Relaxed point defects in Sc4Hf4C7 (P2/m)

Each is one defect in a periodic cell, named by the atoms that it adds and removes. Nearby atoms may have rearranged, and its site needn't be the most stable one. Unless it was free, the lattice is the bulk crystal's, which may come from another functional.

O in place of one C atom (C41Hf24OSc24, net moment 5.6 μB), relaxed in r2SCAN:
90
Lattice="5.7094 -9.8854 -0.007 0 -19.7707 0 -15.2119 19.7707 -10.8054" pbc="T T T"
O -15.207 0.003 -10.804
C -15.208 6.596 -10.804
C -15.208 13.179 -10.804
Sc -10.38 -4.95 -9.405
Sc -10.383 -1.649 -9.402
Sc -10.383 1.652 -9.402
Sc -10.38 4.953 -9.405
Sc -10.375 8.231 -9.398
Sc -10.375 11.543 -9.398
Sc -7.691 -9.884 -9.305
Sc -7.702 -6.58 -9.319
Sc -7.711 -3.29 -9.314
Sc -7.72 0.001 -9.315
Sc -7.711 3.293 -9.314
Sc -7.702 6.583 -9.319
C -5.724 -13.177 -8.097
C -5.735 -9.884 -8.108
C -8.554 -8.253 -8.085
C -5.724 -6.591 -8.097
C -8.549 -4.944 -8.051
C -5.722 -3.291 -8.102
C -5.722 3.294 -8.102
C -8.549 4.947 -8.051
C -8.554 8.256 -8.085
C -11.424 9.887 -8.125
C -8.553 -1.646 -8.048
C -8.553 1.649 -8.048
Hf -6.65 -11.533 -6.763
Hf -6.65 -8.235 -6.763
Hf -6.652 -4.938 -6.767
Hf -6.651 -1.647 -6.769
Hf -6.651 1.649 -6.769
Hf -6.652 4.94 -6.767
Hf -3.806 -16.47 -6.736
Hf -3.804 -13.178 -6.734
Hf -3.802 -9.884 -6.732
Hf -3.804 -6.59 -6.735
Hf -3.806 -3.298 -6.736
Hf -3.804 0.001 -6.737
C -4.749 -14.826 -5.405
C -4.752 -11.529 -5.401
C -7.603 -9.884 -5.402
C -4.752 -8.239 -5.401
C -7.603 -6.596 -5.402
C -4.748 -4.941 -5.405
C -7.603 -3.293 -5.402
C -4.745 -1.643 -5.41
C -7.603 0.002 -5.402
C -4.745 1.647 -5.41
C -7.603 3.296 -5.402
C -7.603 6.599 -5.402
Hf -5.693 -9.884 -4.073
Hf -5.691 -6.585 -4.074
Hf -5.693 -3.293 -4.076
Hf -5.695 0.001 -4.079
Hf -5.693 3.295 -4.076
Hf -5.691 6.588 -4.074
Hf -2.846 -14.823 -4.043
Hf -2.846 -11.532 -4.042
Hf -2.846 -8.236 -4.042
Hf -2.846 -4.945 -4.043
Hf -2.847 -1.647 -4.046
Hf -2.847 1.65 -4.046
C -0.947 -14.829 -2.759
C -0.944 -11.531 -2.762
C -0.944 -8.236 -2.762
C -0.947 -4.939 -2.759
C 1.927 -19.769 -2.686
C -0.943 -18.138 -2.725
C -3.775 -13.176 -2.709
C -3.775 -6.591 -2.708
C -3.773 -3.291 -2.714
C -0.943 -1.629 -2.726
C -3.762 0.001 -2.703
C -3.772 3.294 -2.714
Sc -1.795 -16.465 -1.491
Sc -1.786 -13.175 -1.497
Sc -1.777 -9.884 -1.495
Sc -1.786 -6.593 -1.497
Sc -1.795 -3.303 -1.491
Sc -1.807 0.001 -1.504
Sc 0.878 -21.425 -1.413
Sc 0.878 -18.113 -1.413
Sc 0.883 -14.835 -1.405
Sc 0.887 -11.534 -1.408
Sc 0.887 -8.234 -1.408
Sc 0.883 -4.932 -1.405
C 0.003 -16.504 0
C 0.003 -9.884 0.001
C 0.003 -3.261 0
